Relaxed point defects in La2Mo6S9 (P-1)

Each is one defect in a periodic cell, named by the atoms that it adds and removes. Nearby atoms may have rearranged, and its site needn't be the most stable one. Unless it was free, the lattice is the bulk crystal's, which may come from another functional.

One S vacancy (La10Mo30S44), relaxed in r2SCAN:
84
Lattice="3.6977 9.2496 -7.835 9.3476 -1.8274 8.7821 19.9929 -5.4534 1.807" pbc="T T T"
S 6.225 7.794 -6.981
Mo 16.564 5.089 -6.006
S 9.474 7.086 -5.829
S 11.889 4.735 -5.105
La 6.963 6.363 -4.603
S 18.496 5.117 -4.541
Mo 24.192 3.391 -4.259
S 15.268 3.953 -4.214
La 13.622 6.712 -4.085
S 21.954 4.393 -3.624
La 3.306 3.315 -2.655
S 18.461 2.287 -2.461
La 9.936 3.675 -2.123
S 8.247 6.486 -1.979
S 25.255 3.027 -1.944
La 16.506 4.104 -1.572
S 14.971 0.194 -1.36
Mo 6.142 0.886 -1.209
S 11.588 5.69 -0.996
S 7.408 2.959 -0.886
S 21.632 0.647 -0.734
Mo 12.764 1.25 -0.699
S 18.409 -0.556 -0.361
S 14.016 3.333 -0.365
Mo 1.744 0.649 -0.202
S 4.029 1.902 -0.224
Mo 19.378 1.648 -0.124
S 25.015 -0.11 0.133
S 10.693 2.248 0.236
S 20.595 3.737 0.235
S 20.803 -2.914 0.35
Mo 8.343 1.055 0.354
Mo 26.004 2.087 0.42
Mo 13.561 5.733 0.402
Mo 13.726 -0.901 0.52
Mo 4.846 -0.251 0.768
S 17.302 2.616 0.786
Mo 14.961 1.429 0.856
S 17.473 -3.986 0.991
Mo 20.355 -0.508 1.078
Mo 6.085 2.092 1.137
Mo 11.466 0.136 1.298
S 23.912 3.044 1.341
S 9.114 -1.062 1.404
Mo 21.569 1.841 1.455
Mo 26.938 -0.099 1.627
Mo 12.705 2.475 1.65
S 15.741 -0.681 1.938
Mo 18.089 0.503 1.855
Mo 28.182 2.231 2.017
Mo 19.293 2.852 2.228
Mo 7.043 -0.083 2.338
Mo 19.581 -3.782 2.388
Mo 24.678 0.926 2.387
S 12.274 4.876 2.441
S 12.413 -1.76 2.541
S 22.354 -0.294 2.5
S 8.037 2.119 2.571
Mo 13.669 0.317 2.863
Mo 31.313 1.335 3.004
S 19.09 -1.409 3.123
S 28.933 0.112 3.074
S 14.674 2.513 3.066
Mo 20.275 0.696 3.428
S 11.434 1.345 3.479
S 25.557 -0.981 3.676
Mo 26.851 1.088 3.984
S 18.022 1.699 4.04
La 16.536 -2.136 4.28
La 23.003 -1.974 4.732
S 7.947 -0.76 4.67
S 24.79 -4.5 4.758
S 14.589 -0.318 5.221
La 29.758 -1.345 5.399
S 21.206 -0.029 5.727
S 11.129 -2.428 6.361
La 19.368 -4.745 6.868
S 17.722 -1.972 6.949
Mo 8.901 -1.368 7.019
S 14.502 -3.143 7.337
La 26.044 -4.376 7.417
S 21.124 -2.782 7.865
S 23.558 -5.113 8.624
Mo 16.448 -3.107 8.773
